Relaxed point defects in K4GeSn3O6 (R3)

Each is one defect in a periodic cell, named by the atoms that it adds and removes. Nearby atoms may have rearranged, and its site needn't be the most stable one. Unless it was free, the lattice is the bulk crystal's, which may come from another functional.

K in place of one O atom (Ge4K17O23Sn12, charge +3), loosely relaxed in r2SCAN+rVV10:
56
Lattice="11.5472 0 0 5.7736 -10.0002 0 5.7736 -3.3334 -9.5549" pbc="T T T"
Sn 8.838 -8.325 -9.544
O 7.155 -4.013 -8.732
O 15.938 -3.987 -8.63
K 11.616 -6.542 -8.534
K 11.485 -11.631 -8.399
O 14.401 -6.699 -8.362
K 14.75 -11.659 -8.328
K 19.955 -11.542 -8.297
O 10.392 -9.032 -8.3
K 17.247 -6.999 -8.296
O 10.177 -4.243 -8.286
Sn 14.558 -4.985 -7.293
Sn 8.52 -4.872 -7.292
Ge 17.331 -10.002 -6.931
Sn 11.537 -9.193 -6.617
O 15.857 -10.72 -6.053
O 8.408 -3.245 -6.071
O 18.717 -10.889 -6.033
O 17.411 -8.365 -6.029
O 15.97 -5.688 -5.996
K 11.459 -3.311 -5.993
O 10.321 -10.692 -5.92
K 8.527 -8.335 -5.878
K 14.617 -8.202 -5.916
K 5.738 -3.344 -5.672
Sn 8.705 -11.555 -4.838
Sn 14.481 -11.627 -4.826
Sn 17.315 -6.711 -4.813
Ge 11.469 -6.864 -4.498
O 11.591 -5.119 -3.945
K 17.308 -10.039 -3.688
O 12.897 -7.62 -3.609
O 9.952 -7.395 -3.613
K 14.44 -5.104 -3.605
K 8.694 -4.928 -3.648
O 10.119 -2.475 -3.588
O 8.537 -10.06 -3.481
O 15.941 -7.537 -3.533
K 11.469 -10.04 -3.397
Sn 11.52 -3.527 -2.546
Sn 14.438 -8.311 -2.382
Sn 8.668 -8.376 -2.338
Ge 5.778 -3.304 -2.235
K 5.721 -6.437 -1.418
O 7.195 -4.2 -1.397
O 4.326 -4.102 -1.348
K 8.608 -1.82 -1.316
K 3.052 -1.673 -1.262
O 5.859 -1.699 -1.277
K 11.596 -6.695 -1.195
O 10.233 -4.309 -1.163
O 10.159 -9.044 -1.114
O 14.474 -6.764 -1.02
Ge 11.516 -0.894 -0.262
Sn 8.599 -4.966 -0.096
Sn 5.773 -0.072 -0.024

K in place of one O atom (Ge4K17O23Sn12, charge -1), relaxed in r2SCAN+rVV10:
56
Lattice="11.5472 0 0 5.7736 -10.0002 0 5.7736 -3.3334 -9.5549" pbc="T T T"
Sn 8.882 -8.432 -9.492
K 12.194 -11.447 -9.193
O 10.492 -9.42 -8.612
O 7.154 -3.902 -8.544
K 11.532 -6.65 -8.356
O 15.801 -3.995 -8.437
K 20.293 -11.614 -8.326
K 17.189 -6.977 -8.304
O 14.3 -6.757 -8.307
O 10.194 -4.242 -8.281
K 14.876 -11.688 -8.149
Sn 8.502 -4.889 -7.284
Sn 14.477 -5.006 -7.239
Ge 17.33 -10.038 -6.895
Sn 11.533 -9.607 -6.728
O 18.72 -10.954 -6.083
K 5.763 -3.27 -6.07
O 10.151 -11.009 -5.955
O 17.487 -8.384 -6.038
O 15.933 -5.729 -5.979
O 15.888 -10.715 -5.914
K 8.667 -8.393 -5.881
K 14.466 -8.249 -5.935
O 8.598 -3.371 -5.91
K 11.444 -3.373 -5.811
Sn 17.305 -6.724 -4.856
Sn 14.43 -11.645 -4.759
Sn 20.169 -11.64 -4.765
Ge 11.51 -6.605 -4.598
O 12.888 -7.562 -3.703
O 10.016 -7.374 -3.678
K 17.309 -10.013 -3.598
O 15.902 -7.574 -3.619
K 14.368 -5.071 -3.581
O 11.609 -5.025 -3.59
K 8.798 -4.883 -3.575
O 8.57 -9.993 -3.517
K 11.424 -9.924 -3.504
O 10.102 -2.376 -3.432
Sn 8.703 -8.277 -2.397
Sn 14.37 -8.311 -2.444
Sn 11.564 -3.333 -2.293
Ge 5.719 -3.25 -2.224
K 5.594 -6.319 -1.651
O 7.136 -4.152 -1.381
K 11.582 -6.645 -1.306
O 4.26 -4.01 -1.288
O 5.822 -1.638 -1.311
O 14.345 -6.66 -1.209
K 8.619 -1.788 -1.209
K 2.926 -1.584 -1.19
O 10.125 -8.996 -1.079
O 10.163 -4.365 -1.105
Ge 11.41 -0.886 -0.191
Sn 8.526 -4.998 -0.084
Sn 5.772 -0.048 -0.02

K in place of one O atom (Ge4K17O23Sn12, charge -3), loosely relaxed in r2SCAN+rVV10:
56
Lattice="11.5472 0 0 5.7736 -10.0002 0 5.7736 -3.3334 -9.5549" pbc="T T T"
Sn 11.527 -3.343 -9.554
Sn 8.783 -8.252 -9.522
K 11.28 -11.69 -8.754
O 15.806 -3.971 -8.575
O 10.336 -9.192 -8.449
K 11.545 -6.615 -8.429
O 7.111 -3.997 -8.448
K 19.947 -11.484 -8.339
K 17.267 -7.007 -8.292
O 14.353 -6.722 -8.324
O 10.193 -4.214 -8.281
K 14.578 -11.756 -8.237
Sn 8.547 -5.04 -7.278
Sn 14.541 -4.96 -7.28
Ge 17.318 -10.045 -6.932
Sn 11.541 -9.479 -6.692
O 10.203 -11.069 -6.126
O 18.696 -10.955 -6.031
O 15.863 -10.75 -6.038
O 17.461 -8.39 -6.018
O 15.969 -5.697 -5.986
K 8.665 -8.344 -5.946
K 14.533 -8.218 -5.917
O 8.573 -3.377 -5.896
K 5.869 -3.348 -5.942
K 11.387 -3.36 -5.844
Sn 8.699 -11.648 -4.829
Sn 14.446 -11.591 -4.754
Sn 5.822 -6.676 -4.825
Ge 11.549 -6.613 -4.613
K 17.339 -10.008 -3.657
O 12.93 -7.532 -3.686
O 10.058 -7.361 -3.678
O 8.688 -9.994 -3.596
O 15.97 -7.5 -3.591
K 14.416 -5.121 -3.556
O 11.646 -5.007 -3.636
K 8.814 -4.862 -3.594
K 11.497 -9.906 -3.469
O 10.147 -2.352 -3.447
Sn 14.455 -8.38 -2.474
Sn 8.699 -8.284 -2.432
Ge 5.77 -3.277 -2.251
Sn 11.623 -3.332 -2.327
K 5.653 -6.413 -1.422
O 4.301 -4.062 -1.4
K 11.642 -6.654 -1.327
O 7.167 -4.166 -1.345
O 5.835 -1.644 -1.298
O 10.209 -4.362 -1.157
K 8.646 -1.773 -1.241
K 2.985 -1.579 -1.187
O 10.102 -8.98 -1.082
O 14.439 -6.776 -1.112
Ge 11.543 -0.988 -0.244
Sn 8.603 -5.003 -0.074

K in place of one O atom (Ge4K17O23Sn12, charge +2, atomic moments summing to 0.6 μB), loosely relaxed in r2SCAN+rVV10:
56
Lattice="11.5472 0 0 5.7736 -10.0002 0 5.7736 -3.3334 -9.5549" pbc="T T T"
Sn 8.823 -8.334 -9.552
O 7.169 -3.964 -8.652
K 11.579 -11.634 -8.46
K 11.602 -6.543 -8.516
O 15.911 -3.964 -8.548
O 14.398 -6.706 -8.365
K 14.755 -11.675 -8.317
K 20.022 -11.556 -8.303
O 10.375 -9.054 -8.314
K 17.233 -6.944 -8.33
O 10.179 -4.238 -8.285
Sn 14.557 -4.971 -7.296
Sn 8.499 -4.871 -7.299
Ge 17.331 -10.003 -6.938
Sn 11.531 -9.242 -6.638
O 18.725 -10.888 -6.05
O 15.863 -10.721 -6.04
O 17.412 -8.36 -6.049
O 15.956 -5.692 -5.975
O 8.441 -3.261 -6.031
K 11.458 -3.326 -5.969
O 10.306 -10.723 -5.921
K 8.526 -8.33 -5.887
K 14.606 -8.199 -5.933
K 5.742 -3.343 -5.734
Sn 8.692 -11.564 -4.83
Sn 14.488 -11.63 -4.805
Sn 17.317 -6.711 -4.822
Ge 11.489 -6.835 -4.535
O 11.61 -5.111 -3.911
K 17.312 -10.028 -3.655
O 9.984 -7.427 -3.655
O 12.903 -7.632 -3.645
K 14.423 -5.105 -3.609
K 8.727 -4.933 -3.644
O 10.122 -2.461 -3.553
O 8.54 -10.047 -3.488
O 15.939 -7.546 -3.548
K 11.466 -10.033 -3.399
Sn 11.529 -3.499 -2.48
Sn 8.675 -8.349 -2.357
Sn 14.433 -8.321 -2.398
Ge 5.767 -3.303 -2.232
K 5.701 -6.464 -1.426
O 7.175 -4.209 -1.394
O 4.311 -4.093 -1.344
K 8.632 -1.821 -1.273
O 5.856 -1.698 -1.273
K 11.603 -6.702 -1.233
O 10.197 -4.388 -1.191
K 3.006 -1.646 -1.234
O 10.154 -9.043 -1.119
O 14.454 -6.757 -1.05
Ge 11.506 -0.837 -0.264
Sn 8.576 -4.982 -0.088
Sn 5.772 -0.069 -0.021

K in place of one O atom (Ge4K17O23Sn12, charge -2, atomic moments summing to 0.5 μB), loosely relaxed in r2SCAN+rVV10:
56
Lattice="11.5472 0 0 5.7736 -10.0002 0 5.7736 -3.3334 -9.5549" pbc="T T T"
Sn 8.812 -8.319 -9.537
K 11.302 -11.688 -8.72
O 15.809 -3.969 -8.583
O 10.366 -9.189 -8.453
O 7.112 -3.977 -8.466
K 11.555 -6.617 -8.414
K 14.579 -11.724 -8.256
K 19.962 -11.508 -8.325
K 17.246 -7.006 -8.29
O 14.35 -6.72 -8.321
O 10.183 -4.213 -8.277
Sn 8.528 -4.969 -7.266
Sn 14.546 -4.962 -7.285
Ge 17.314 -10.041 -6.92
Sn 11.555 -9.49 -6.687
O 10.202 -11.059 -6.117
O 18.691 -10.956 -6.04
O 15.854 -10.741 -6.028
O 17.454 -8.394 -6.018
O 15.973 -5.692 -5.986
K 8.657 -8.354 -5.928
K 14.527 -8.214 -5.929
O 8.581 -3.378 -5.896
K 5.852 -3.33 -5.93
K 11.411 -3.367 -5.834
Sn 8.69 -11.635 -4.828
Sn 14.451 -11.617 -4.765
Sn 17.351 -6.699 -4.841
Ge 11.548 -6.612 -4.62
O 12.933 -7.537 -3.694
O 10.061 -7.363 -3.687
O 8.674 -9.996 -3.59
K 17.345 -10.008 -3.65
O 15.967 -7.504 -3.576
K 14.406 -5.103 -3.576
O 11.647 -5.012 -3.632
K 8.838 -4.869 -3.58
K 11.475 -9.907 -3.469
O 10.143 -2.348 -3.454
Sn 14.433 -8.342 -2.467
Sn 8.711 -8.289 -2.437
Sn 11.618 -3.331 -2.335
Ge 5.771 -3.279 -2.24
K 5.689 -6.437 -1.414
O 7.169 -4.175 -1.36
O 4.302 -4.072 -1.386
K 11.619 -6.644 -1.34
O 5.833 -1.658 -1.295
K 8.648 -1.786 -1.24
K 2.977 -1.587 -1.195
O 10.113 -8.99 -1.094
O 14.434 -6.766 -1.107
O 10.214 -4.35 -1.144
Ge 11.534 -0.961 -0.264
Sn 8.598 -4.988 -0.074
Sn 5.741 -0.038 -0.018

Sn in place of one K atom (Ge4K15O24Sn13, charge +1), loosely relaxed in r2SCAN+rVV10:
56
Lattice="11.5472 0 0 5.7736 -10.0002 0 5.7736 -3.3334 -9.5549" pbc="T T T"
Ge 5.774 -3.28 -9.335
O 7.107 -4.289 -8.548
K 20.148 -11.539 -8.353
K 11.523 -6.685 -8.438
O 14.366 -6.627 -8.357
K 14.602 -11.735 -8.349
O 10.095 -9.142 -8.292
K 17.204 -6.679 -8.33
O 10.18 -4.291 -8.35
O 11.846 -11.801 -8.172
O 15.941 -3.863 -8.109
Sn 8.602 -4.959 -7.227
Sn 14.386 -4.996 -7.16
Sn 11.52 -10.003 -7.146
Ge 17.301 -9.956 -6.973
Sn 5.614 -3.193 -6.335
O 18.695 -10.881 -6.09
O 15.831 -10.675 -6.061
O 17.403 -8.311 -6.078
O 10.233 -11.226 -5.99
K 8.645 -8.406 -5.95
O 8.639 -3.33 -6.013
K 11.411 -3.305 -5.973
K 14.497 -8.231 -5.946
O 15.837 -5.652 -5.878
Sn 14.461 -11.649 -4.856
Sn 17.288 -6.682 -4.807
Sn 14.309 -1.678 -4.8
Ge 11.531 -6.657 -4.609
K 17.296 -9.972 -3.66
O 12.894 -7.585 -3.715
O 10.035 -7.384 -3.73
O 11.629 -5.012 -3.717
O 8.628 -10.053 -3.589
K 11.448 -10.029 -3.565
K 8.68 -4.889 -3.609
O 15.954 -7.548 -3.507
K 14.459 -5.083 -3.519
O 10.077 -2.362 -3.517
Sn 8.732 -8.342 -2.459
Sn 11.507 -3.39 -2.459
Sn 14.36 -8.282 -2.441
Ge 5.748 -3.36 -2.211
K 11.532 -6.663 -1.273
O 7.137 -4.27 -1.321
O 4.287 -4.075 -1.253
O 5.889 -1.705 -1.338
O 10.146 -9.056 -1.156
K 5.661 -6.644 -1.183
K 8.671 -1.767 -1.202
K 2.969 -1.604 -1.204
O 14.302 -6.707 -1.133
O 10.188 -4.245 -1.135
Sn 5.771 -0.099 -0.069
Sn 2.915 -4.994 -0.034
Sn 8.601 -4.936 -0.045

Sn in place of one K atom (Ge4K15O24Sn13, charge -1), loosely relaxed in r2SCAN+rVV10:
56
Lattice="11.5472 0 0 5.7736 -10.0002 0 5.7736 -3.3334 -9.5549" pbc="T T T"
Ge 5.712 -3.304 -9.401
O 7.229 -4.124 -8.749
O 11.629 -11.623 -8.628
K 14.484 -11.746 -8.361
K 11.538 -6.681 -8.394
O 10.136 -4.34 -8.352
K 20.24 -11.573 -8.331
O 10.136 -9.046 -8.255
O 14.342 -6.66 -8.341
K 17.193 -6.624 -8.322
O 15.979 -3.99 -8.147
Sn 11.545 -10.14 -7.196
Sn 8.444 -4.866 -7.229
Sn 14.379 -4.971 -7.113
Ge 17.313 -9.997 -6.996
O 18.693 -10.964 -6.173
O 15.83 -10.652 -6.059
O 17.503 -8.37 -6.084
K 14.487 -8.259 -5.959
Sn 5.147 -3.467 -5.985
O 8.843 -3.323 -5.981
K 11.451 -3.338 -5.971
O 10.16 -10.963 -5.913
K 8.724 -8.447 -5.936
O 15.864 -5.879 -5.923
Sn 14.465 -11.66 -4.85
Sn 17.333 -6.771 -4.797
Sn 14.281 -1.687 -4.762
Ge 11.561 -6.631 -4.595
K 17.329 -10.017 -3.653
O 12.918 -7.575 -3.702
O 10.068 -7.328 -3.71
O 11.683 -4.994 -3.692
K 11.423 -10.003 -3.585
O 8.572 -9.933 -3.553
K 8.705 -4.865 -3.624
O 15.967 -7.625 -3.493
K 14.482 -5.085 -3.537
O 10.089 -2.353 -3.472
Sn 8.745 -8.261 -2.42
Sn 14.363 -8.302 -2.412
Sn 11.539 -3.365 -2.427
Ge 5.756 -3.342 -2.208
O 7.155 -4.245 -1.346
O 4.292 -4.075 -1.276
O 5.887 -1.683 -1.35
K 2.979 -1.58 -1.253
K 5.669 -6.62 -1.2
K 11.558 -6.642 -1.248
K 8.69 -1.768 -1.165
O 10.178 -9.014 -1.131
O 14.325 -6.706 -1.12
O 10.199 -4.251 -1.125
Sn 2.945 -4.987 -0.007
Sn 8.609 -4.947 -0.044
Sn 5.742 -0.114 -0.013

Sn in place of one K atom (Ge4K15O24Sn13, charge -3), loosely relaxed in r2SCAN+rVV10:
56
Lattice="11.5472 0 0 5.7736 -10.0002 0 5.7736 -3.3334 -9.5549" pbc="T T T"
Sn 8.75 -8.318 -9.543
Sn 14.364 -8.245 -9.533
Sn 11.511 -3.405 -9.544
Ge 5.78 -3.326 -9.446
O 11.559 -11.657 -8.623
O 7.204 -4.184 -8.608
O 15.861 -4.142 -8.643
K 14.453 -11.733 -8.353
K 20.26 -11.609 -8.364
K 17.273 -6.662 -8.37
O 14.225 -6.579 -8.365
O 10.152 -4.374 -8.36
O 10.249 -9.022 -8.337
K 11.547 -6.658 -8.338
Sn 11.505 -10.216 -7.153
Sn 8.507 -4.861 -7.158
Sn 14.663 -4.927 -7.158
Ge 17.316 -10.025 -7.116
O 18.668 -10.974 -6.244
O 15.817 -10.687 -6.213
O 17.491 -8.398 -6.242
O 15.908 -6.1 -6.113
O 9.913 -10.686 -6.017
K 8.639 -8.406 -5.967
K 14.533 -8.315 -5.966
K 11.509 -3.294 -5.955
O 8.916 -3.245 -6.043
Sn 14.44 -11.619 -4.817
Sn 5.85 -6.67 -4.826
Sn 14.354 -1.685 -4.81
Sn 5.76 -3.389 -4.748
Ge 11.551 -6.658 -4.584
K 17.316 -9.979 -3.827
O 12.917 -7.585 -3.701
O 10.081 -7.394 -3.691
O 11.663 -5.031 -3.665
K 11.429 -10.002 -3.597
K 14.477 -5.104 -3.588
K 8.74 -4.903 -3.583
O 8.543 -10.014 -3.507
O 15.958 -7.548 -3.521
O 10.144 -2.397 -3.503
Sn 8.691 -8.298 -2.437
Sn 14.406 -8.303 -2.44
Sn 11.554 -3.378 -2.416
Ge 5.765 -3.321 -2.138
K 11.548 -6.67 -1.251
O 7.114 -4.264 -1.272
O 4.272 -4.006 -1.261
O 5.911 -1.662 -1.309
K 5.676 -6.63 -1.227
K 8.683 -1.755 -1.229
K 2.95 -1.578 -1.222
O 10.138 -9.047 -1.128
O 14.323 -6.671 -1.138
O 10.171 -4.276 -1.121

Sn in place of one K atom (Ge4K15O24Sn13, charge -2, atomic moments summing to 0.5 μB), loosely relaxed in r2SCAN+rVV10:
56
Lattice="11.5472 0 0 5.7736 -10.0002 0 5.7736 -3.3334 -9.5549" pbc="T T T"
Sn 14.368 -8.252 -9.552
Ge 5.782 -3.331 -9.436
O 11.581 -11.662 -8.611
O 7.209 -4.195 -8.607
O 15.861 -4.141 -8.627
K 14.465 -11.733 -8.357
K 20.282 -11.62 -8.362
O 14.216 -6.591 -8.382
K 17.262 -6.648 -8.365
O 10.17 -4.374 -8.372
O 10.197 -9.04 -8.312
K 11.535 -6.678 -8.323
Sn 11.52 -10.195 -7.176
Sn 8.529 -4.866 -7.174
Sn 14.617 -4.929 -7.185
Ge 17.34 -9.968 -7.07
O 18.708 -10.922 -6.242
O 15.852 -10.659 -6.196
O 17.537 -8.359 -6.126
O 15.849 -6.083 -6.094
O 8.917 -3.24 -6.058
O 10.008 -10.759 -5.962
K 8.695 -8.414 -5.961
K 14.473 -8.315 -5.972
K 11.513 -3.285 -5.972
Sn 17.329 -6.697 -4.85
Sn 20.107 -11.666 -4.814
Sn 14.456 -11.615 -4.839
Sn 5.733 -3.35 -4.793
Ge 11.544 -6.656 -4.588
K 17.307 -9.987 -3.754
O 12.912 -7.58 -3.698
O 10.071 -7.388 -3.691
O 11.653 -5.023 -3.681
K 11.437 -9.986 -3.604
K 14.451 -5.109 -3.591
K 8.744 -4.893 -3.603
O 8.548 -10.012 -3.519
O 15.962 -7.571 -3.523
O 10.126 -2.389 -3.507
Sn 8.703 -8.304 -2.431
Sn 14.394 -8.309 -2.44
Sn 11.541 -3.378 -2.428
Ge 5.765 -3.333 -2.126
O 7.12 -4.287 -1.312
O 4.284 -4.031 -1.265
O 5.899 -1.668 -1.345
K 5.673 -6.655 -1.212
K 11.549 -6.662 -1.247
K 8.689 -1.749 -1.233
K 2.941 -1.587 -1.218
O 10.139 -9.046 -1.132
O 14.326 -6.685 -1.143
O 10.178 -4.269 -1.125
Sn 2.959 -4.994 0
Sn 5.743 -0.084 -0.014

Sn in place of one O atom (Ge4K16O23Sn13, charge +2), loosely relaxed in r2SCAN+rVV10:
56
Lattice="11.5472 0 0 5.7736 -10.0002 0 5.7736 -3.3334 -9.5549" pbc="T T T"
Ge 17.499 -4.766 -9.302
O 15.927 -3.876 -8.479
K 11.568 -6.558 -8.42
O 14.373 -6.64 -8.362
K 14.572 -11.639 -8.263
O 10.117 -8.85 -8.283
O 7.184 -3.841 -8.306
K 19.853 -11.332 -8.211
K 17.058 -7.413 -8.187
O 10.209 -4.185 -8.248
Sn 11.407 -10.124 -7.398
Sn 14.52 -4.98 -7.208
Sn 8.616 -4.889 -7.165
Ge 17.293 -10.097 -6.775
O 10.108 -10.91 -6.051
O 15.756 -10.703 -5.961
O 15.968 -5.766 -6.015
O 18.596 -11.074 -5.889
O 17.491 -8.469 -5.856
K 8.738 -8.389 -5.901
K 14.444 -8.254 -5.877
K 11.436 -3.395 -5.875
K 5.791 -3.321 -5.887
O 8.594 -3.378 -5.807
Sn 17.362 -6.716 -4.814
Sn 2.876 -1.664 -4.752
Sn 8.704 -1.671 -4.69
Ge 11.612 -6.751 -4.517
O 10.094 -7.413 -3.667
O 11.698 -5.091 -3.713
K 11.444 -9.978 -3.589
K 17.343 -10.021 -3.572
O 12.961 -7.712 -3.56
K 14.496 -5.041 -3.589
K 8.782 -4.937 -3.573
O 8.617 -10.032 -3.523
O 15.986 -7.484 -3.489
O 10.15 -2.392 -3.431
Sn 8.697 -8.299 -2.433
Sn 11.582 -3.456 -2.414
Sn 14.499 -8.167 -2.292
Ge 5.752 -3.134 -2.248
K 5.685 -6.173 -1.45
O 7.187 -4.032 -1.427
O 4.293 -3.914 -1.327
O 5.875 -1.549 -1.291
K 11.541 -6.682 -1.249
K 8.666 -1.728 -1.197
K 3.03 -1.501 -1.201
O 10.055 -8.979 -1.062
O 14.318 -6.537 -1.097
O 10.209 -4.334 -1.147
Sn 5.254 -8.992 -0.142
Sn 8.525 -4.893 -0.124
Sn 2.926 -4.786 -0.055
Sn 11.513 -9.962 -0.009

Sn in place of one O atom (Ge4K16O23Sn13, charge +4), loosely relaxed in r2SCAN+rVV10:
56
Lattice="11.5472 0 0 5.7736 -10.0002 0 5.7736 -3.3334 -9.5549" pbc="T T T"
Ge 17.358 -3.529 -9.488
Sn 11.597 -3.447 -9.52
Sn 12.307 -10.423 -8.632
K 17.23 -6.786 -8.452
K 11.573 -6.578 -8.512
O 7.163 -4.194 -8.507
O 15.876 -3.967 -8.548
O 10.606 -9.148 -8.407
O 14.377 -6.728 -8.425
K 20.257 -11.547 -8.254
K 14.915 -11.91 -8.204
O 10.229 -4.318 -8.233
Sn 14.494 -4.988 -7.313
Sn 8.601 -4.982 -7.173
Ge 17.291 -10.07 -6.962
Sn 11.429 -9.184 -6.356
O 17.317 -8.345 -6.265
O 15.848 -10.757 -5.978
O 18.707 -10.845 -6.008
K 14.587 -8.28 -6.019
O 15.9 -5.661 -6.03
O 8.501 -3.362 -5.953
K 11.489 -3.299 -5.969
K 5.73 -3.234 -5.975
O 10.171 -10.606 -5.768
K 8.388 -8.367 -5.831
Sn 17.246 -6.755 -4.984
Sn 8.695 -1.695 -4.776
Sn 8.606 -11.551 -4.739
Ge 11.404 -6.945 -4.37
O 11.552 -5.189 -4.033
O 15.841 -7.621 -3.72
K 14.416 -5.111 -3.673
K 8.594 -5.004 -3.691
K 17.243 -10.059 -3.642
O 12.828 -7.734 -3.631
O 9.877 -7.471 -3.629
O 10.105 -2.53 -3.491
O 8.406 -10.102 -3.329
K 11.419 -10.144 -3.287
Sn 11.418 -3.682 -2.504
Sn 14.439 -8.357 -2.435
Ge 5.734 -3.256 -2.257
Sn 8.646 -8.406 -2.234
K 5.608 -6.407 -1.853
O 7.156 -4.231 -1.508
O 4.291 -4.082 -1.367
K 8.677 -1.76 -1.259
O 14.482 -6.743 -1.152
O 10.126 -4.624 -1.182
O 5.909 -1.741 -1.203
O 10.169 -9.108 -1.073
K 2.981 -1.677 -1.124
K 11.657 -6.821 -1.012
Sn 8.441 -4.949 -0.14
Sn 3.118 -5.062 -0.03

Sn in place of one O atom (Ge4K16O23Sn13, charge -2), loosely relaxed in r2SCAN+rVV10:
56
Lattice="11.5472 0 0 5.7736 -10.0002 0 5.7736 -3.3334 -9.5549" pbc="T T T"
Sn 17.26 -13.27 -9.551
Sn 8.678 -8.203 -9.549
Ge 17.224 -4.351 -9.344
K 11.523 -6.616 -8.374
K 20.234 -11.598 -8.325
O 10.111 -8.902 -8.269
O 14.275 -6.834 -8.28
O 10.113 -4.191 -8.297
O 15.677 -4.143 -8.265
K 14.71 -11.657 -8.172
K 17.061 -7.136 -8.243
O 6.962 -4.926 -8.041
Sn 11.591 -10.137 -7.422
Sn 14.351 -5.133 -7.128
Sn 8.707 -5.052 -7.024
Ge 17.358 -10.06 -6.854
K 5.732 -3.388 -6.1
O 18.707 -11.017 -6.021
O 17.561 -8.432 -5.963
O 10.206 -10.912 -5.946
O 15.879 -10.724 -5.913
K 8.826 -8.468 -5.892
K 14.427 -8.306 -5.867
O 15.817 -5.833 -5.89
O 8.526 -3.331 -5.879
K 11.448 -3.338 -5.849
Sn 17.312 -6.741 -4.84
Sn 8.692 -11.604 -4.746
Sn 8.694 -1.65 -4.709
Ge 11.642 -6.639 -4.61
O 10.178 -7.417 -3.774
O 13.007 -7.53 -3.673
O 11.643 -4.99 -3.699
K 11.46 -9.852 -3.616
O 15.949 -7.605 -3.593
K 14.4 -5.057 -3.575
K 8.821 -4.919 -3.564
O 8.567 -9.993 -3.461
K 17.347 -9.99 -3.505
O 10.109 -2.367 -3.409
Sn 8.664 -8.178 -2.412
Sn 14.491 -8.245 -2.297
Sn 11.56 -3.362 -2.315
Ge 5.683 -3.083 -2.209
K 5.527 -6.046 -1.698
K 11.586 -6.641 -1.359
O 7.133 -3.993 -1.399
O 5.87 -1.479 -1.323
O 14.314 -6.486 -1.227
O 4.219 -3.791 -1.227
O 10.101 -8.894 -1.084
O 10.165 -4.342 -1.145
K 8.649 -1.726 -1.115
K 2.865 -1.415 -1.06
Sn 6.094 -8.56 -0.235
Sn 8.472 -4.989 -0.142

Sn in place of one O atom (Ge4K16O23Sn13, charge -4), loosely relaxed in r2SCAN+rVV10:
56
Lattice="11.5472 0 0 5.7736 -10.0002 0 5.7736 -3.3334 -9.5549" pbc="T T T"
Sn 17.278 -13.26 -9.541
Sn 11.995 -11.652 -9.487
Sn 8.612 -8.208 -9.537
Ge 17.3 -4.177 -9.413
K 20.29 -11.575 -8.395
K 11.557 -6.65 -8.388
K 16.982 -7.01 -8.274
O 14.225 -6.661 -8.295
O 10.174 -4.217 -8.258
O 15.779 -4.087 -8.316
O 9.972 -8.89 -8.181
O 7.039 -4.879 -8.158
K 14.828 -11.653 -8.09
Sn 11.559 -9.927 -7.203
Sn 14.359 -4.996 -7.144
Sn 8.721 -5.08 -7.038
Ge 17.345 -10.042 -6.888
O 18.707 -11.041 -6.168
O 10.215 -11.054 -6.058
K 5.784 -3.4 -6.142
O 17.554 -8.399 -6.021
K 14.44 -8.252 -5.964
O 15.895 -10.69 -5.851
O 15.835 -5.807 -5.898
O 8.573 -3.339 -5.879
K 11.472 -3.342 -5.879
K 8.733 -8.589 -5.646
Sn 14.458 -1.908 -4.933
Sn 17.339 -6.738 -4.837
Ge 11.708 -6.568 -4.727
Sn 8.705 -1.646 -4.682
O 10.25 -7.279 -3.996
O 13.023 -7.551 -3.712
O 11.723 -4.933 -3.714
O 8.578 -10.502 -3.58
O 15.944 -7.625 -3.612
K 14.422 -5.079 -3.606
K 17.485 -10.01 -3.502
K 11.154 -9.769 -3.544
K 8.844 -4.997 -3.548
O 10.125 -2.388 -3.413
Sn 14.43 -8.271 -2.382
Sn 11.586 -3.377 -2.307
Ge 5.709 -3.119 -2.16
Sn 8.3 -7.909 -1.909
K 5.436 -6.077 -1.717
K 11.457 -6.693 -1.494
O 7.104 -4.078 -1.33
O 5.906 -1.497 -1.299
O 14.289 -6.527 -1.234
O 4.204 -3.806 -1.196
O 10.178 -4.316 -1.131
K 8.68 -1.839 -1.065
K 2.89 -1.378 -1.134
O 10.065 -8.936 -1.033
Sn 8.508 -5.185 -0.126

Sn in place of one O atom (Ge4K16O23Sn13, charge +1, atomic moments summing to 0.6 μB), loosely relaxed in r2SCAN+rVV10:
56
Lattice="11.5472 0 0 5.7736 -10.0002 0 5.7736 -3.3334 -9.5549" pbc="T T T"
Ge 17.557 -4.665 -9.332
K 11.578 -6.6 -8.407
O 14.386 -6.621 -8.362
O 15.98 -3.882 -8.44
O 10.099 -8.886 -8.308
K 14.511 -11.749 -8.249
K 19.842 -11.294 -8.23
K 17.097 -7.333 -8.194
O 10.253 -4.23 -8.237
O 7.271 -4.069 -8.16
Sn 11.44 -10.115 -7.38
Sn 14.544 -4.95 -7.219
Sn 8.736 -5.006 -7.073
Ge 17.277 -10.081 -6.785
O 10.114 -10.919 -6.034
O 15.754 -10.72 -5.967
O 15.962 -5.753 -6.002
O 18.602 -11.034 -5.894
O 17.465 -8.454 -5.869
K 8.739 -8.42 -5.905
K 14.434 -8.254 -5.898
K 11.461 -3.368 -5.874
K 5.829 -3.33 -5.914
O 8.657 -3.431 -5.776
Sn 17.334 -6.718 -4.796
Sn 2.878 -1.661 -4.757
Sn 8.704 -1.699 -4.691
Ge 11.552 -6.691 -4.591
O 12.933 -7.585 -3.692
O 10.072 -7.417 -3.684
O 11.625 -5.046 -3.735
K 11.465 -9.936 -3.615
K 14.446 -5.067 -3.603
O 8.616 -10.042 -3.506
K 17.33 -9.995 -3.541
O 15.946 -7.486 -3.501
K 8.774 -4.944 -3.531
O 10.153 -2.345 -3.392
Sn 8.694 -8.301 -2.425
Sn 14.408 -8.205 -2.351
Sn 11.584 -3.443 -2.403
Ge 5.76 -3.141 -2.251
K 5.659 -6.187 -1.462
O 7.184 -4.037 -1.402
K 11.524 -6.686 -1.303
O 4.291 -3.917 -1.341
O 5.876 -1.546 -1.314
O 14.26 -6.528 -1.168
K 8.679 -1.692 -1.184
K 3.044 -1.51 -1.18
O 10.21 -4.339 -1.138
O 10.056 -8.987 -1.049
Sn 5.223 -8.879 -0.072
Sn 8.535 -4.891 -0.101
Sn 2.919 -4.815 -0.079
Sn 11.529 -9.975 -0.006
